Relaxed structures: amorphous C50H34Si16 at 2.089 g/cm³

A learned potential made each cell by melting and quenching, and DFT then relaxed it at 0 K.

A cell of the glass, at a fixed density (C65H44Si21), relaxed in r2SCAN+rVV10:
130
Lattice="10.3994 0 0 0 10.3994 0 0 0 10.3994" pbc="T T T"
Si 2.77 2.143 0.036
H 1.898 7.613 0.069
H 0.429 9.242 0.086
C 9.473 4.268 0.161
C 6.852 7.199 0.21
C 7.223 3.491 0.3
C 0.48 4.095 0.316
H 4.23 9.057 0.322
H 3.99 5.04 0.422
C 8.945 5.559 0.427
C 7.75 8.367 0.587
C 0.606 10.196 0.622
C 6.262 2.486 0.699
C 2.024 10.291 0.988
C 9.658 6.567 1.056
C 9.122 7.915 1.113
C 1.156 4.974 1.191
Si 5.307 5.25 1.159
Si 7.286 1.074 1.3
C 5.827 7 1.336
H 5.041 7.757 1.301
H 9.094 0.353 1.375
H 7.304 8.735 1.523
C 0.539 6.208 1.627
C 9.971 10.196 1.762
C 3.229 2.429 1.883
C 9.731 8.749 2.027
Si 5.116 2.634 2.192
Si 2.383 4.089 2.314
H 6.317 7.097 2.313
H 3.434 9.558 2.419
C 2.562 10.24 2.363
H 9.565 4.056 2.538
H 7.691 4.834 2.486
H 3.456 5.037 2.538
H 10.315 0.359 2.626
C 0.989 7.088 2.686
C 5.587 4.35 2.806
C 2.966 1.239 2.857
C 0.145 8.185 3.015
H 3.022 6.474 3.106
H 1.85 9.844 3.084
C 9.564 3.227 3.241
Si 6.314 0.94 3.315
C 7.037 4.539 3.323
C 2.183 7.064 3.436
H 4.901 4.726 3.567
Si 7.844 2.876 3.852
C 0.315 3.048 3.934
C 1.435 4.025 3.917
H 1.063 5.049 3.988
H 8.638 9.705 4.123
C 3.246 1.388 4.171
H 0.54 0.973 4.332
C 7.098 5.686 4.343
H 6.177 6.271 4.319
C 0.151 8.77 4.32
H 3.351 2.416 4.46
C 2.328 7.727 4.652
H 2.106 3.882 4.769
C 9.503 9.568 4.77
C 0.464 1.922 4.864
H 9.84 5.011 4.878
H 2.918 9.873 4.967
Si 5.292 9.888 5.009
H 4.604 2.83 5.125
C 3.556 0.327 5.2
C 8.011 6.133 5.248
C 1.238 8.443 5.175
C 3.543 7.499 5.449
C 4.843 8.095 5.425
H 1.365 2 5.477
C 7.891 2.665 5.669
C 9.272 5.457 5.69
Si 9.474 1.749 6.065
H 1.527 5.833 6.086
C 9.49 10.192 6.089
C 4.782 2.953 6.184
H 5.021 4.011 6.291
H 9.917 6.139 6.251
C 3.513 6.477 6.439
C 5.642 7.354 6.376
C 6.255 0.113 6.497
Si 7.44 7.433 6.528
C 1.214 8.969 6.486
Si 6.376 2.009 6.555
C 3.452 0.533 6.784
Si 8.582 4.088 6.794
C 2.375 5.68 6.752
C 0.253 9.821 6.908
C 4.853 6.369 7.001
Si 7.883 9.745 7
H 2.528 0.082 7.129
H 2.032 8.692 7.136
Si 3.355 2.305 7.33
C 9.795 2.803 7.588
H 0.599 7.093 7.726
Si 4.87 10.01 7.702
C 2.262 4.759 7.786
H 7.935 6.792 7.771
H 0.363 10.256 7.897
C 5.194 5.376 7.971
H 4.418 8.634 7.954
Si 1.189 3.226 8.094
C 6.765 2.515 8.272
Si 6.699 4.408 8.33
C 8.373 0.108 8.696
Si 3.812 4.566 8.738
Si 8.509 2.045 8.804
C 0.568 7.132 8.812
H 2.729 7.09 9.004
H 9.304 10.018 9.001
C 3.947 2.768 9.137
H 10.116 7.766 9.083
H 2.047 8.704 9.104
H 0.369 6.12 9.162
H 7.907 6.134 9.172
C 1.873 7.661 9.376
C 5.386 0.071 9.496
Si 5.539 1.942 9.47
H 6.268 7.41 9.697
C 1.112 2.915 10.02
Si 7.215 9.956 10.016
H 0.358 2.124 10.065
H 0.375 0.534 10.242
C 7.637 5.93 10.225
C 4.189 10.053 10.276
C 2.977 0.292 10.394
C 8.561 3.124 10.368
C 6.684 4.755 10.361

A cell of the glass, at a fixed density (C65H44Si21), relaxed in r2SCAN+rVV10:
130
Lattice="10.3994 0 0 0 10.3994 0 0 0 10.3994" pbc="T T T"
C 1.792 0.522 0.364
C 2.648 1.66 0.368
C 4.356 4.237 0.585
H 8.119 6.31 0.634
H 7.656 7.995 0.581
H 6.522 9.778 0.593
C 8.511 7.32 0.704
Si 6.292 1.659 0.812
H 5.373 4.606 0.787
Si 3.211 5.768 0.777
H 3.982 9.76 0.758
C 0.535 8.957 0.865
H 8.291 4.704 1.11
H 8.934 2.059 1.225
C 1.353 10.038 1.32
C 5.964 10.247 1.424
H 0.767 6.988 1.499
C 7.986 1.654 1.583
C 3.165 2.192 1.627
H 0.091 5.224 1.622
C 4.64 9.523 1.596
C 3.991 3.268 1.683
H 0.973 3.747 1.714
Si 4.269 7.605 1.893
C 0.315 7.913 1.863
C 9.206 7.638 2.062
C 6.957 2.715 2.181
H 9.939 10.323 2.246
C 0.791 4.68 2.273
H 8.805 8.632 2.29
C 2.125 5.466 2.376
C 8.026 0.528 2.535
Si 7.846 4.306 2.476
H 4.147 9.929 2.479
C 6.92 10.141 2.564
H 1.399 1.961 2.673
H 4.348 3.559 2.674
C 1.608 9.803 2.718
C 2.449 1.713 2.894
H 2.805 4.816 2.943
C 9.262 0.06 3.079
H 6.575 2.341 3.132
C 1.025 8.451 3.129
Si 2.418 7.17 3.282
H 6.815 9.321 3.269
C 2.307 0.289 3.472
Si 5.213 6.205 3.536
C 6.939 5.49 3.579
H 2.721 2.42 3.671
Si 9.942 4.21 3.696
H 10.078 1.85 3.95
Si 9.112 7.204 3.928
C 9.578 9.843 4.249
C 0.005 8.572 4.272
H 4.146 2.256 4.54
Si 6.824 7.326 4.62
C 2.895 10.185 4.715
C 10.066 2.587 4.776
H 1.957 4.188 4.824
C 4.725 1.437 4.928
C 9.623 5.641 4.901
C 4.308 0.146 4.963
H 1.743 2.033 5.082
H 5.676 3.809 5.167
Si 7.815 5.158 5.224
Si 3.313 6.199 5.161
C 5.981 1.736 5.443
C 8.699 2.321 5.405
C 6.411 3.046 5.412
C 7.739 3.361 5.498
C 9.126 10.257 5.55
C 8.253 1.027 5.7
C 0.836 2.106 5.676
C 2.233 4.803 5.691
C 2.39 9.323 5.675
C 5.101 9.612 5.71
C 6.884 0.751 5.893
H 0.621 1.067 5.929
H 3.336 3.033 6.033
Si 0.723 8.59 5.961
C 6.685 6.258 6.232
Si 0.497 5.489 6.32
C 6.296 9.912 6.325
Si 3.852 8.677 6.57
C 9.726 9.633 6.597
C 2.959 3.816 6.699
C 3.677 6.895 6.859
H 5.023 3.435 7.139
C 0.664 7.152 7.209
Si 1.43 2.885 7.276
Si 5.112 5.828 7.351
H 3.048 1.303 7.515
H 9.511 3.677 7.455
C 0.08 4.148 7.645
C 4.275 4.125 7.564
Si 7.2 7.296 7.646
C 6.666 9.223 7.639
H 7.169 3.52 8.043
C 9.272 9.484 7.969
Si 9.413 7.57 8.106
Si 2.298 7.138 8.187
H 7.764 0.601 8.254
C 2.298 1.524 8.302
C 4.144 9.185 8.282
C 7.853 9.914 8.352
H 0.049 4.589 8.645
C 5.443 9.248 8.609
H 5.847 1.425 8.814
C 6.095 6.379 8.863
H 8.145 2.383 8.977
C 7.28 3.054 9.03
C 2.858 8.833 8.984
Si 1.642 10.323 9.009
H 2.326 4.88 9.095
C 10.228 9.905 9.063
Si 4.402 3.327 9.33
H 6.653 5.531 9.271
H 7.761 9.71 9.427
H 9.877 0.464 9.507
C 2.999 2.119 9.501
C 6.003 2.302 9.462
C 2.218 5.864 9.568
H 5.761 9.144 9.643
H 7.55 3.835 9.748
H 5.59 6.897 9.68
H 1.172 5.872 9.893
C 9.558 7.534 9.968
H 2.979 8.578 10.046
C 10.256 8.854 10.126
H 10.289 6.751 10.192

A cell of the glass, at a fixed density (C67H46Si21), relaxed in r2SCAN+rVV10:
134
Lattice="10.4628 0 0 0 10.4628 0 0 0 10.4628" pbc="T T T"
C 9.594 2.157 0.162
C 7.429 3.419 0.203
C 3.298 3.939 0.231
Si 4.954 4.766 0.211
Si 9.93 7.27 0.245
C 0.939 4.679 0.471
C 8.243 2.337 0.622
C 8.169 7.77 0.557
C 6.105 3.439 0.655
H 10.181 1.577 0.861
C 4.589 9.061 1.212
H 4.867 5.787 1.291
H 4.466 10.134 1.366
C 1.385 0.394 1.477
C 7.753 1.411 1.521
C 5.571 2.463 1.535
H 5.779 7.391 1.52
C 3.166 3.341 1.597
H 2.616 6.424 1.729
C 5.671 8.45 1.748
H 0.438 10.355 1.683
C 8.084 8.48 1.83
H 8.433 0.635 1.854
H 1.317 1.4 1.882
C 0.955 4.36 1.858
H 8.786 5.855 1.93
C 6.443 1.458 2.013
H 1.566 8.591 2.02
C 4.227 2.553 2.107
C 10.335 7.365 2.052
H 2.157 10.349 2.064
C 2.004 3.535 2.363
C 6.9 8.948 2.352
C 9.379 8.473 2.54
C 9.649 6.063 2.588
C 2.386 6.813 2.725
C 1.215 7.779 2.659
C 10.458 4.828 2.821
H 7.135 5.134 2.839
H 8.037 3.611 2.917
C 6.05 0.61 3.085
H 3.28 7.344 3.066
C 3.981 1.827 3.318
H 2.226 5.953 3.375
C 7.374 4.274 3.476
H 9.17 6.318 3.533
C 6.95 9.956 3.451
C 1.826 2.918 3.635
H 6.423 3.761 3.637
C 9.921 9.05 3.633
H 7.962 10.329 3.561
C 4.912 0.856 3.784
H 5.622 6.525 3.946
C 0.784 8.432 3.985
C 2.819 2.045 4.073
C 10.314 4.219 4.109
H 3.661 9.002 4.134
H 7.073 7.514 4.246
H 1.506 9.198 4.297
H 9.487 9.814 4.268
H 6.673 9.512 4.407
C 0.696 3.16 4.46
C 6.238 7 4.72
C 7.966 4.734 4.768
H 1.113 6.459 4.872
C 4.726 0.211 5.125
H 6.451 2.242 5.064
C 9.287 4.706 5.08
C 0.61 7.396 5.132
C 4.034 9.26 5.131
H 3.467 5.778 5.16
H 10.006 7.144 5.2
H 10.244 1.411 5.255
H 8.171 2.539 5.267
C 2.755 1.56 5.429
H 5.046 4.018 5.427
H 5.72 0.09 5.551
H 7.518 0.947 5.592
C 0.425 2.233 5.634
C 7.317 2.013 5.679
Si 6.799 5.666 5.868
Si 5.249 8.048 5.858
C 3.935 1.057 6.004
H 0.234 9.872 6.038
C 1.649 1.621 6.245
C 5.14 4.791 6.209
C 3.81 5.655 6.196
H 8.372 8.105 6.184
H 10.253 2.73 6.38
C 1.127 7.907 6.448
H 1.411 4.165 6.537
Si 2.833 8.619 6.525
H 7.406 10.211 6.749
Si 9.537 5.287 6.91
C 4.029 7.082 6.901
C 0.498 9.266 6.911
Si 2.658 4.532 7.247
C 8.161 7.858 7.245
C 7.912 6.303 7.315
Si 6.658 9.082 7.329
Si 7.071 2.467 7.481
C 1.848 0.98 7.627
C 1.744 9.89 7.636
Si 3.755 1.309 7.759
Si 5.274 3.947 7.871
Si 0.878 6.665 7.985
Si 9.564 8.837 8.125
C 3.581 3.168 8.202
H 6.76 1.278 8.295
Si 8.955 3.503 8.354
H 8.793 0.685 8.597
Si 4 6.601 8.7
C 2.325 5.612 8.762
H 10.343 5.237 8.862
Si 5.123 10.125 8.889
C 5.408 5.414 9.035
Si 7.196 5.927 9.036
C 8.855 10.207 9.133
Si 1.385 1.815 9.274
C 0.319 7.975 9.263
C 10.138 2.508 9.423
Si 1.709 9.248 9.434
C 2.737 3.165 9.497
H 7.864 9.977 9.526
C 8.095 4.445 9.806
H 5.857 0.338 9.993
C 2.113 4.604 10.006
Si 3.819 8.501 10.041
H 9.501 10.357 9.999
C 7.207 7.415 10.131
Si 9.793 5.12 10.23
H 6.21 7.836 10.215
H 2.841 0.531 10.437
C 1.74 0.395 10.455

A cell of the glass, at a fixed density (C65H44Si21), relaxed in r2SCAN+rVV10:
130
Lattice="10.3994 0 0 0 10.3994 0 0 0 10.3994" pbc="T T T"
H 3.227 6.873 0.044
H 10.282 8.655 0.15
H 8.632 7.859 0.255
H 6.298 9.626 0.303
H 2.869 8.544 0.432
H 2.625 0.284 0.466
C 5.266 9.84 0.573
C 7.59 2.707 0.679
C 9.464 8.325 0.787
C 1.072 6.187 0.858
H 8.383 3.393 1.012
H 1.191 7.252 0.984
H 0.43 0.454 1.116
C 2.171 3.304 1.123
H 0.039 3.436 1.087
H 2.48 2.258 1.254
Si 6.073 3.714 1.274
H 7.181 6.549 1.307
C 2.495 0.291 1.546
H 6.01 7.765 1.794
C 4.934 10.174 1.822
Si 7.82 1.191 1.901
C 0.801 3.476 1.887
C 1.077 0.44 2.008
Si 3.777 3.886 2.081
H 9.33 5.072 2.079
H 3.909 7.209 2.117
C 9.487 8.502 2.112
C 6.751 7.059 2.177
C 3.585 0.044 2.303
Si 0.623 5.285 2.346
C 6.762 4.632 2.81
H 1.74 8.345 2.761
Si 0.583 9.268 2.915
Si 0.42 1.941 2.968
Si 4.272 6.082 3.015
C 6.145 5.997 3.146
Si 8.053 7.958 3.14
Si 6.171 0.202 3.15
Si 8.575 4.443 3.313
C 9.02 1.567 3.397
C 3.525 10.331 3.79
C 0.473 6.045 4.019
H 3.476 9.255 4.026
H 2.602 0.374 4.142
C 8.4 2.774 4.137
Si 6.551 3.247 4.103
Si 2.945 3.312 4.137
C 7.351 9.422 4.075
H 2.937 7.53 4.386
C 4.765 0.495 4.507
C 1.358 2.327 4.501
Si 8.833 0.117 4.649
C 9.504 5.442 4.624
C 8.53 6.755 4.598
C 3.465 6.616 4.694
C 0.033 9.387 4.691
Si 2.075 5.368 4.836
Si 6.801 6.153 4.939
Si 4.784 2.282 5.044
Si 10.108 7.56 5.004
H 1.525 1.45 5.122
H 2.014 9.982 5.514
Si 6.453 8.984 5.644
Si 0.846 3.603 5.728
C 6.798 4.442 5.719
C 1.006 9.749 5.852
C 5.01 10.187 5.863
Si 8.38 3.348 5.969
C 9.717 4.648 5.985
C 4.254 6.924 6.005
C 5.77 7.256 5.966
H 4.131 9.575 6.106
H 0.641 0.25 6.365
C 8.561 0.681 6.413
H 3.743 7.794 6.442
C 0.422 7.487 6.681
C 5.407 2.083 6.794
H 3.606 4.342 6.797
C 1.14 8.666 6.879
C 7.695 8.869 7
C 5.317 0.674 7.058
C 6.25 4.359 7.056
C 8.429 1.913 7.195
C 8.582 9.888 7.222
H 2.613 1.524 7.302
Si 4.114 5.612 7.35
C 6.453 6.878 7.262
C 1.135 3.097 7.421
C 10.09 5.168 7.46
C 5.857 3.104 7.63
C 0.401 6.495 7.654
C 7.46 7.668 7.743
C 5.979 5.605 7.849
C 2.115 2.255 7.934
H 9.145 5.228 8.032
C 1.971 8.792 7.986
H 2.656 9.637 8.074
C 5.624 0.056 8.221
C 0.601 4.139 8.173
H 0.016 10.394 8.183
H 5.587 9.375 8.303
C 9.43 10.001 8.437
H 3.331 5.909 8.549
C 8.254 1.811 8.583
H 8.042 7.385 8.617
C 1.07 6.727 8.872
H 9.561 9.036 8.913
C 1.96 7.822 8.978
H 5.965 0.584 9.088
C 6.05 3.016 9.131
C 8.765 0.62 9.33
C 2.473 2.384 9.261
H 8.023 3.787 9.268
C 6.202 5.529 9.345
H 5.477 2.173 9.53
C 7.556 2.811 9.491
C 1.075 4.371 9.468
H 3.968 8.16 9.502
H 7.283 5.578 9.554
H 3.208 1.712 9.693
H 4.5 4.355 9.842
H 5.766 6.417 9.818
C 5.595 4.273 9.908
H 7.981 0.17 9.955
C 1.004 5.741 9.969
C 3.05 7.853 10.004
H 9.509 0.989 10.056
C 1.93 3.396 10.058
H 4.542 9.796 10.174

A cell of the glass, at a fixed density (C65H44Si21), relaxed in r2SCAN+rVV10:
130
Lattice="10.3994 0 0 0 10.3994 0 0 0 10.3994" pbc="T T T"
H 0.191 7.09 0.134
C 2.302 10.228 0.07
H 7.837 0.062 0.223
Si 5.483 0.049 0.461
Si 6.413 5.089 0.494
C 2.918 4.257 0.633
Si 3.617 5.925 0.559
C 4.903 8.651 0.615
C 1.088 6.827 0.691
C 0.237 3.706 0.811
C 5.711 3.454 0.915
C 8.565 2.643 1.088
Si 1.32 5.038 1.225
H 0.882 0.67 1.446
H 7.357 8.871 1.411
C 1.716 10.364 1.414
H 1.063 7.407 1.613
C 9.561 3.466 1.688
H 9.364 10.114 1.728
C 8.202 8.337 1.84
H 3.362 1.367 1.906
Si 6.899 2.498 1.917
Si 4.142 3.608 1.897
C 6.645 6.398 1.91
C 6.085 0.758 2.087
C 7.982 6.98 2.062
C 9.316 9.084 2.06
Si 5.064 7.642 2.247
H 8.824 6.339 2.32
H 6.857 0.118 2.53
C 3.781 6.258 2.471
H 10.185 8.675 2.55
H 2.906 9.082 2.615
C 2.06 9.773 2.599
C 3.897 1.881 2.72
H 2.053 4.097 3.044
C 1.481 5.032 2.996
C 5.062 1.05 3.056
C 9.529 4.036 3.099
C 4.482 4.977 3.115
H 10.235 0.89 3.279
Si 6.292 5.102 3.389
C 2.443 6.184 3.393
H 1.896 7.118 3.515
H 6.751 8.401 3.534
H 3.203 1.928 3.558
C 7.015 3.317 3.652
C 0.206 4.716 3.731
C 5.678 8.543 3.751
C 1.4 9.928 3.897
C 8.506 3.329 3.962
C 0.251 0.316 4.101
C 5.378 0.656 4.394
H 2.183 3.194 4.424
H 5.465 7.69 4.426
H 6.765 5.885 4.545
H 8.07 0.726 4.619
C 5.692 9.748 4.665
C 9.119 2.516 4.844
Si 3.559 5.416 4.754
H 2.619 8.429 4.893
H 10.174 2.704 5.001
C 1.805 9.143 5.001
H 7.473 7.614 5.096
Si 5.842 2.392 5.224
C 2.543 3.83 5.227
C 0.29 4.945 5.159
C 10.005 0.397 5.343
C 8.711 1.194 5.391
H 8.58 5.098 5.522
H 8.347 9.086 5.493
H 3.193 0.716 5.61
H 9.498 6.559 5.834
C 7.533 8.433 5.809
C 1.466 4.6 5.885
C 9.523 5.462 5.931
C 6.199 9.196 5.983
H 5.459 8.415 6.239
C 1.167 9.203 6.245
Si 3.623 2.961 6.411
H 6.214 4.684 6.36
C 0.145 10.151 6.448
C 3.287 1.118 6.622
Si 7.323 1.368 6.74
H 5.653 6.318 6.672
H 7.817 7.954 6.749
H 2.301 1.02 7.097
C 6.291 10.173 7.15
C 1.724 4.929 7.237
C 5.973 5.392 7.152
C 1.5 8.118 7.19
C 9.679 5.084 7.383
H 0.484 1.996 7.52
H 9.74 3.994 7.48
C 2.793 7.81 7.523
Si 4.406 0.099 7.739
H 6.881 5.578 7.734
C 10.097 0.104 7.81
H 2.969 6.762 7.759
C 0.441 7.293 7.792
C 2.903 4.197 7.902
C 0.585 5.718 7.939
H 8.811 5.403 7.954
H 4.77 8.134 8.12
C 3.817 8.7 8.114
C 10.327 1.388 8.24
C 9.725 7.919 8.339
Si 4.718 4.782 8.398
C 9.402 9.418 8.517
Si 7.44 9.488 8.515
H 0.615 5.499 9.013
Si 7.351 1.816 9.059
C 8.673 7.208 9.063
C 7.429 7.77 9.182
H 2.205 6.691 9.302
C 10.039 2.12 9.499
Si 5.428 2.884 9.522
Si 2.43 3.225 9.552
H 8.923 6.292 9.59
H 9.48 9.581 9.609
H 1.529 0.024 9.714
Si 3.767 1.166 9.746
C 7.027 0.155 9.898
C 5.078 5.917 9.865
C 0.595 2.993 10.049
Si 3.254 8.694 10.027
C 8.781 2.19 10.14
Si 5.942 7.45 10.104
H 7.693 4.931 10.173
C 2.369 7.096 10.294

A cell of the glass, at a fixed density (C67H46Si21), relaxed in r2SCAN+rVV10:
134
Lattice="10.4628 0 0 0 10.4628 0 0 0 10.4628" pbc="T T T"
C 7.842 5.32 0.112
C 2.03 4.94 0.242
H 4.636 10.19 0.233
H 4.306 6.523 0.39
C 4.061 7.585 0.375
H 9.006 8.478 0.353
H 6.017 0.85 0.544
C 2.041 3.554 0.525
H 0.661 7.559 0.715
H 10.107 0.748 0.834
C 8.718 7.527 0.793
H 5.29 4.769 0.959
H 8.363 4.955 1.003
C 2.174 9.966 0.994
C 2.184 0.968 1.112
H 9.611 6.983 1.095
C 1.662 7.284 1.096
C 1.661 5.816 1.248
H 6.404 9.077 1.203
H 3.213 1.297 1.318
H 4.231 7.991 1.37
C 7.483 2.491 1.615
H 6.893 1.572 1.716
C 1.303 3.093 1.66
H 4.787 2.284 1.784
C 10.283 0.966 1.899
H 6.086 6.023 1.924
C 5.545 5.084 1.975
C 7.923 7.731 2.032
C 1.219 1.62 2.075
C 6.683 8.482 2.068
C 0.549 4.012 2.345
C 2.007 9.317 2.251
C 1.066 5.321 2.409
C 1.736 8.005 2.443
H 10.282 10.442 2.377
H 4.59 5.252 2.487
Si 8.95 2.043 2.616
Si 6.389 3.654 2.813
C 4.94 2.473 2.855
H 9.08 4.484 2.977
H 9.278 6.525 3.023
C 9.777 3.653 3.054
C 8.331 7.047 3.095
C 5.867 8.385 3.131
H 4.914 8.916 3.143
H 1.995 10.002 3.073
H 4.02 2.953 3.2
H 5.05 1.509 3.359
C 1.132 5.985 3.68
C 1.407 7.36 3.741
H 7.288 0.769 3.845
H 9.196 9.177 4.006
C 8.228 1.264 4.137
Si 1.478 1.647 4.069
H 4.516 6.255 4.18
C 7.61 6.904 4.369
C 6.197 7.619 4.372
H 3.347 5.102 4.468
H 8.98 5.317 4.493
Si 0.193 3.453 4.649
C 7.088 4.187 4.63
H 2.395 9.69 4.604
C 1.192 5.015 4.844
C 7.962 5.445 4.85
Si 9.237 10.368 4.883
C 5.018 6.788 4.983
C 1.077 8.135 4.957
C 1.419 9.483 5.036
H 8.165 7.499 5.104
H 6.322 8.416 5.133
C 0.626 0.284 5.18
H 3.578 8.452 5.182
Si 3.125 2.727 5.345
C 2.714 4.702 5.259
Si 7.926 2.593 5.389
H 5.037 4.032 5.404
H 9.684 7.238 5.684
C 5.974 4.472 5.759
C 4.051 7.685 5.787
H 4.794 0.269 5.937
H 8.103 5.505 5.931
C 5.707 5.916 6.002
C 0.228 7.486 6.039
C 9.64 2.891 6.088
H 7.303 9.937 6.203
Si 4.927 1.693 6.411
Si 0.844 5.743 6.517
C 8.369 9.884 6.472
C 2.804 5.504 6.613
H 8.561 8.812 6.566
Si 0.232 1.44 6.685
C 6.7 2.263 6.741
C 3.141 6.92 6.736
H 0.132 8.162 6.893
H 2.938 9.541 6.935
C 6.161 6.684 7.022
C 6.403 3.761 7.068
Si 5.248 8.254 7.15
Si 2.229 2.254 7.428
H 8.193 6.99 7.393
Si 9.892 4.015 7.584
C 8.558 0.033 7.91
C 7.345 6.478 7.877
C 2.834 9.089 7.917
Si 7.753 4.689 8.011
C 2.764 7.62 7.969
Si 3.183 4.429 8.14
C 9.911 0.699 8.179
Si 7.204 1.27 8.32
C 5.953 9.279 8.392
H 0.167 10.435 8.59
Si 5.389 3.812 8.749
C 2.741 1.014 8.788
C 8.359 9.31 8.812
C 5.8 0.182 8.872
Si 4.536 1.541 8.908
H 1.187 5.337 8.888
C 7.18 8.654 8.914
C 2.628 9.948 8.975
H 9.287 8.812 9.097
C 2.437 6.986 9.173
C 7.114 7.19 9.227
Si 10.061 2.288 9.292
C 2.196 5.507 9.335
H 6.08 6.936 9.492
C 7.185 4.308 9.718
Si 1.792 1.969 10.062
H 4.711 8.099 10.131
Si 7.864 2.656 10.215
C 5.31 0.473 10.283
C 7.958 6.642 10.315
C 2.39 9.312 10.27
C 2.596 7.802 10.438
